Relaxed structures: P-43m Cu3TaSe4(100) on Fd-3m Si(110)

4 cells of Cu3TaSe4(100) on 6 of Si(110), with [001] along [001]; the film is strained by +2.5% and −3.4% in the plane and +0.4% along its normal. The learned potential PET-MAD placed the film on the substrate, for up to three pairs of terminations. DFT then relaxed up to 6 Å on each side of the interface, with the rest of the substrate held and the rest of the film rigid, and the same atoms of each slab alone.

The interface (48 Cu, 12 H, 64 Se, 144 Si and 16 Ta atoms), relaxed in r2SCAN+rVV10:
284
Lattice="0 10.862 0 -11.5209 0 0 0 0 60.48" pbc="T T F"
H -11.513 2.223 7.473
H -7.673 2.223 7.473
H -3.832 2.223 7.473
H -9.589 4.58 7.473
H -5.749 4.58 7.473
H -1.909 4.58 7.473
H -11.513 7.654 7.473
H -7.673 7.654 7.473
H -3.832 7.654 7.473
H -9.589 10.011 7.473
H -5.749 10.011 7.473
H -1.909 10.011 7.473
Si -9.593 0.02 8.689
Si -5.753 0.02 8.689
Si -1.913 0.02 8.689
Si -11.513 1.355 8.69
Si -7.672 1.355 8.69
Si -3.832 1.355 8.69
Si -9.593 5.451 8.689
Si -5.753 5.451 8.689
Si -1.913 5.451 8.689
Si -11.513 6.786 8.69
Si -7.672 6.786 8.69
Si -3.832 6.786 8.69
Si -11.515 2.723 10.589
Si -7.675 2.723 10.589
Si -3.834 2.723 10.589
Si -9.594 4.077 10.588
Si -5.754 4.077 10.588
Si -1.914 4.077 10.588
Si -11.515 8.154 10.589
Si -7.675 8.154 10.589
Si -3.834 8.154 10.589
Si -9.594 9.508 10.588
Si -5.754 9.508 10.588
Si -1.914 9.508 10.588
Si -9.599 0.004 12.503
Si -5.758 0.004 12.503
Si -1.918 0.004 12.503
Si -11.517 1.359 12.502
Si -7.677 1.359 12.502
Si -3.836 1.359 12.502
Si -9.599 5.435 12.503
Si -5.758 5.435 12.503
Si -1.918 5.435 12.503
Si -11.517 6.79 12.502
Si -7.677 6.79 12.502
Si -3.836 6.79 12.502
Si -7.681 2.716 14.416
Si -3.84 2.716 14.416
Si 0 2.716 14.416
Si -9.601 4.073 14.416
Si -5.76 4.073 14.416
Si -1.92 4.073 14.416
Si -7.681 8.146 14.416
Si -3.84 8.146 14.416
Si 0 8.146 14.416
Si -9.601 9.504 14.416
Si -5.76 9.504 14.416
Si -1.92 9.504 14.416
Si -9.601 0 16.336
Si -5.76 0 16.336
Si -1.92 0 16.336
Si -7.681 1.358 16.336
Si -3.84 1.358 16.336
Si 0 1.358 16.336
Si -9.601 5.431 16.336
Si -5.76 5.431 16.336
Si -1.92 5.431 16.336
Si -7.681 6.789 16.336
Si -3.84 6.789 16.336
Si 0 6.789 16.336
Si -7.681 2.716 18.256
Si -3.84 2.716 18.256
Si 0 2.716 18.256
Si -9.601 4.073 18.256
Si -5.76 4.073 18.256
Si -1.92 4.073 18.256
Si -7.681 8.146 18.256
Si -3.84 8.146 18.256
Si 0 8.146 18.256
Si -9.601 9.504 18.256
Si -5.76 9.504 18.256
Si -1.92 9.504 18.256
Si -9.601 0 20.177
Si -5.76 0 20.177
Si -1.92 0 20.177
Si -7.681 1.358 20.177
Si -3.84 1.358 20.177
Si 0 1.358 20.177
Si -9.601 5.431 20.177
Si -5.76 5.431 20.177
Si -1.92 5.431 20.177
Si -7.681 6.789 20.177
Si -3.84 6.789 20.177
Si 0 6.789 20.177
Si -7.681 2.716 22.097
Si -3.84 2.716 22.097
Si 0 2.716 22.097
Si -9.601 4.073 22.097
Si -5.76 4.073 22.097
Si -1.92 4.073 22.097
Si -7.681 8.146 22.097
Si -3.84 8.146 22.097
Si 0 8.146 22.097
Si -9.601 9.504 22.097
Si -5.76 9.504 22.097
Si -1.92 9.504 22.097
Si -9.601 0 24.017
Si -5.76 0 24.017
Si -1.92 0 24.017
Si -7.681 1.358 24.017
Si -3.84 1.358 24.017
Si 0 1.358 24.017
Si -9.601 5.431 24.017
Si -5.76 5.431 24.017
Si -1.92 5.431 24.017
Si -7.681 6.789 24.017
Si -3.84 6.789 24.017
Si 0 6.789 24.017
Si -7.7 2.722 25.911
Si -3.839 2.723 25.937
Si -5.766 4.064 25.939
Si -1.906 4.066 25.91
Si -7.694 8.15 25.943
Si -3.844 8.162 25.9
Si -5.761 9.489 25.901
Si -1.911 9.502 25.943
Si -11.51 2.697 25.982
Si -9.616 4.091 25.981
Si -11.511 8.143 25.961
Si -9.616 9.509 25.962
Si -7.662 1.292 27.749
Si -1.947 5.494 27.748
Si -3.87 1.313 27.831
Si -5.74 5.486 27.828
Si -3.849 6.872 27.832
Si -5.755 10.781 27.832
Si -1.922 0.026 27.861
Si -7.691 6.765 27.862
Si -0.005 6.806 27.926
Si -9.605 10.844 27.929
Si -0.008 1.368 27.973
Si -9.602 5.419 27.972
Si -5.818 3.838 29.437
Si -3.779 2.904 29.501
Si -7.48 8.168 29.7
Si -2.135 9.487 29.699
Si -7.646 2.445 29.753
Si -0.117 2.909 29.775
Si -9.498 3.879 29.774
Si -1.968 4.343 29.75
Si -0.128 8.307 29.788
Si -9.488 9.347 29.796
Si -3.89 7.987 29.894
Si -5.718 9.659 29.891
Cu -6.929 0.546 30.949
Cu -2.659 6.243 30.953
Se -6.571 7.327 32.031
Se -3.058 10.326 32.032
Se -0.488 7.38 32.182
Se -9.152 10.27 32.178
Se -0.367 2.203 32.284
Se -9.266 4.588 32.283
Se -6.031 2.076 32.591
Se -3.598 4.723 32.583
Cu -7.789 8.772 33.526
Cu -1.846 8.881 33.531
Ta -7.589 0.61 33.708
Cu -10.511 0.75 33.68
Ta -1.813 0.755 33.656
Cu -7.723 3.353 33.746
Cu -1.916 3.439 33.743
Cu -10.646 6.038 33.682
Ta -7.822 6.037 33.654
Ta -2.045 6.182 33.717
Cu -4.684 0.544 33.86
Cu -4.948 6.244 33.862
Se -9.227 7.496 35.036
Se -0.41 10.158 35.04
Se -3.4 7.691 35.069
Se -6.237 9.962 35.062
Se -9.06 1.957 35.152
Se -3.283 2.016 35.153
Se -6.354 4.777 35.154
Se -0.576 4.83 35.155
Cu -7.599 0.561 36.497
Cu -1.859 0.606 36.493
Cu -7.78 6.188 36.492
Cu -2.037 6.229 36.5
Se -6.264 2.058 37.893
Se -0.504 2.058 37.893
Se -9.136 4.733 37.891
Se -3.376 4.733 37.891
Se -6.264 7.489 37.893
Se -0.504 7.489 37.893
Se -9.136 10.164 37.891
Se -3.376 10.164 37.891
Cu -10.579 0.679 39.306
Ta -7.698 0.678 39.312
Cu -4.818 0.679 39.306
Ta -1.938 0.678 39.312
Cu -7.705 3.394 39.322
Cu -1.945 3.394 39.322
Cu -10.579 6.11 39.306
Ta -7.698 6.109 39.312
Cu -4.818 6.11 39.306
Ta -1.938 6.109 39.312
Cu -7.705 8.825 39.322
Cu -1.945 8.825 39.322
Se -9.148 2.047 40.732
Se -3.388 2.047 40.732
Se -6.255 4.74 40.733
Se -0.495 4.74 40.733
Se -9.148 7.478 40.732
Se -3.388 7.478 40.732
Se -6.255 10.171 40.733
Se -0.495 10.171 40.733
Cu -7.702 0.68 42.133
Cu -1.942 0.68 42.133
Cu -7.702 6.111 42.133
Cu -1.942 6.111 42.133
Se -6.264 2.058 43.536
Se -0.504 2.058 43.536
Se -9.136 4.733 43.534
Se -3.376 4.733 43.534
Se -6.264 7.489 43.536
Se -0.504 7.489 43.536
Se -9.136 10.164 43.534
Se -3.376 10.164 43.534
Cu -10.579 0.679 44.949
Cu -4.818 0.679 44.949
Cu -10.579 6.11 44.949
Cu -4.818 6.11 44.949
Ta -7.698 0.678 44.955
Ta -1.938 0.678 44.955
Cu -7.705 3.394 44.965
Cu -1.945 3.394 44.965
Ta -7.698 6.109 44.955
Ta -1.938 6.109 44.955
Cu -7.705 8.825 44.965
Cu -1.945 8.825 44.965
Se -9.148 2.047 46.375
Se -3.388 2.047 46.375
Se -6.255 4.74 46.376
Se -0.495 4.74 46.376
Se -9.148 7.478 46.375
Se -3.388 7.478 46.375
Se -6.255 10.171 46.376
Se -0.495 10.171 46.376
Cu -7.702 0.68 47.776
Cu -1.942 0.68 47.776
Cu -7.702 6.111 47.776
Cu -1.942 6.111 47.776
Se -0.483 2.05 49.134
Se -9.149 4.735 49.138
Se -6.244 7.481 49.134
Se -3.389 10.166 49.138
Se -6.278 2.046 49.212
Se -3.356 4.738 49.214
Se -0.517 7.477 49.212
Se -9.117 10.169 49.214
Ta -1.933 0.675 50.53
Ta -7.693 6.106 50.53
Cu -4.822 0.626 50.579
Cu -10.565 0.736 50.578
Cu -7.769 3.392 50.592
Cu -1.866 3.39 50.591
Cu -10.582 6.057 50.579
Cu -4.804 6.167 50.578
Cu -7.627 8.821 50.591
Cu -2.008 8.823 50.592
Ta -7.693 0.674 50.68
Ta -1.932 6.105 50.68
Se -9.149 2.047 52.031
Se -3.401 2.071 51.983
Se -6.229 4.71 51.985
Se -0.475 4.729 52.026
Se -9.161 7.503 51.983
Se -3.388 7.478 52.031
Se -0.469 10.141 51.985
Se -6.235 10.16 52.026
Cu -1.945 0.665 53.109
Cu -7.706 6.096 53.109

The strained slab of P-43m Cu3TaSe4(100) alone (48 Cu, 64 Se and 16 Ta atoms), relaxed in r2SCAN+rVV10:
128
Lattice="0 10.862 0 -11.5209 0 0 0 0 35.84" pbc="T T F"
Cu -7.707 0.684 6.943
Cu -1.945 6.113 6.944
Se -0.486 2.046 8.029
Se -9.159 4.747 8.028
Se -6.247 7.476 8.028
Se -3.398 10.179 8.027
Se -6.245 2.08 8.068
Se -3.402 4.713 8.069
Se -0.485 7.51 8.068
Se -9.162 10.145 8.068
Ta -1.942 0.681 9.389
Ta -7.703 6.112 9.388
Cu -4.809 0.644 9.475
Cu -10.596 0.718 9.476
Ta -7.703 0.68 9.531
Cu -7.784 3.394 9.464
Cu -1.862 3.398 9.465
Cu -10.57 6.075 9.475
Cu -4.835 6.15 9.475
Ta -1.943 6.112 9.531
Cu -7.622 8.829 9.463
Cu -2.024 8.825 9.463
Se -3.363 2.068 10.845
Se -6.281 4.725 10.843
Se -9.123 7.499 10.844
Se -0.521 10.156 10.844
Se -9.164 2.049 10.921
Se -0.48 4.744 10.92
Se -3.404 7.481 10.921
Se -6.24 10.174 10.919
Cu -1.941 0.681 12.25
Cu -7.702 6.112 12.25
Cu -7.701 0.68 12.295
Cu -1.941 6.112 12.295
Se -6.266 2.058 13.674
Se -0.505 2.058 13.674
Se -9.138 4.733 13.672
Se -3.378 4.733 13.672
Se -6.266 7.489 13.674
Se -0.505 7.489 13.674
Se -9.138 10.164 13.672
Se -3.378 10.164 13.672
Cu -10.581 0.679 15.086
Ta -7.7 0.678 15.093
Cu -4.82 0.679 15.086
Ta -1.94 0.678 15.093
Cu -7.707 3.394 15.103
Cu -1.947 3.394 15.103
Cu -10.581 6.11 15.086
Ta -7.7 6.109 15.093
Cu -4.82 6.11 15.086
Ta -1.94 6.109 15.093
Cu -7.707 8.825 15.103
Cu -1.947 8.825 15.103
Se -9.15 2.047 16.512
Se -3.389 2.047 16.512
Se -6.257 4.739 16.514
Se -0.497 4.739 16.514
Se -9.15 7.478 16.512
Se -3.389 7.478 16.512
Se -6.257 10.171 16.514
Se -0.497 10.171 16.514
Cu -7.704 0.68 17.914
Cu -1.944 0.68 17.914
Cu -7.704 6.111 17.914
Cu -1.944 6.111 17.914
Se -6.266 2.058 19.317
Se -0.505 2.058 19.317
Se -9.138 4.733 19.315
Se -3.378 4.733 19.315
Se -6.266 7.489 19.317
Se -0.505 7.489 19.317
Se -9.138 10.164 19.315
Se -3.378 10.164 19.315
Cu -10.581 0.679 20.73
Ta -7.7 0.678 20.736
Cu -4.82 0.679 20.73
Ta -1.94 0.678 20.736
Cu -7.707 3.394 20.746
Cu -1.947 3.394 20.746
Cu -10.581 6.11 20.73
Ta -7.7 6.109 20.736
Cu -4.82 6.11 20.73
Ta -1.94 6.109 20.736
Cu -7.707 8.825 20.746
Cu -1.947 8.825 20.746
Se -9.15 2.047 22.156
Se -3.389 2.047 22.156
Se -6.257 4.739 22.157
Se -0.497 4.739 22.157
Se -9.15 7.478 22.156
Se -3.389 7.478 22.156
Se -6.257 10.171 22.157
Se -0.497 10.171 22.157
Cu -7.704 0.68 23.557
Cu -1.944 0.68 23.557
Cu -7.704 6.111 23.557
Cu -1.944 6.111 23.557
Se -0.485 2.05 24.915
Se -9.151 4.735 24.919
Se -6.246 7.481 24.915
Se -3.391 10.166 24.919
Se -6.28 2.046 24.993
Se -3.358 4.738 24.995
Se -0.519 7.477 24.993
Se -9.118 10.169 24.995
Ta -1.934 0.675 26.311
Ta -7.695 6.106 26.311
Cu -4.824 0.626 26.36
Cu -10.567 0.736 26.359
Cu -7.771 3.392 26.373
Cu -1.868 3.389 26.372
Cu -10.584 6.057 26.36
Cu -4.806 6.167 26.359
Cu -7.629 8.82 26.372
Cu -2.01 8.823 26.373
Ta -7.695 0.674 26.461
Ta -1.934 6.105 26.461
Se -9.15 2.046 27.811
Se -3.403 2.071 27.764
Se -6.231 4.71 27.766
Se -0.477 4.729 27.807
Se -9.163 7.502 27.764
Se -3.39 7.477 27.811
Se -0.471 10.141 27.766
Se -6.237 10.159 27.807
Cu -1.947 0.665 28.89
Cu -7.708 6.096 28.89
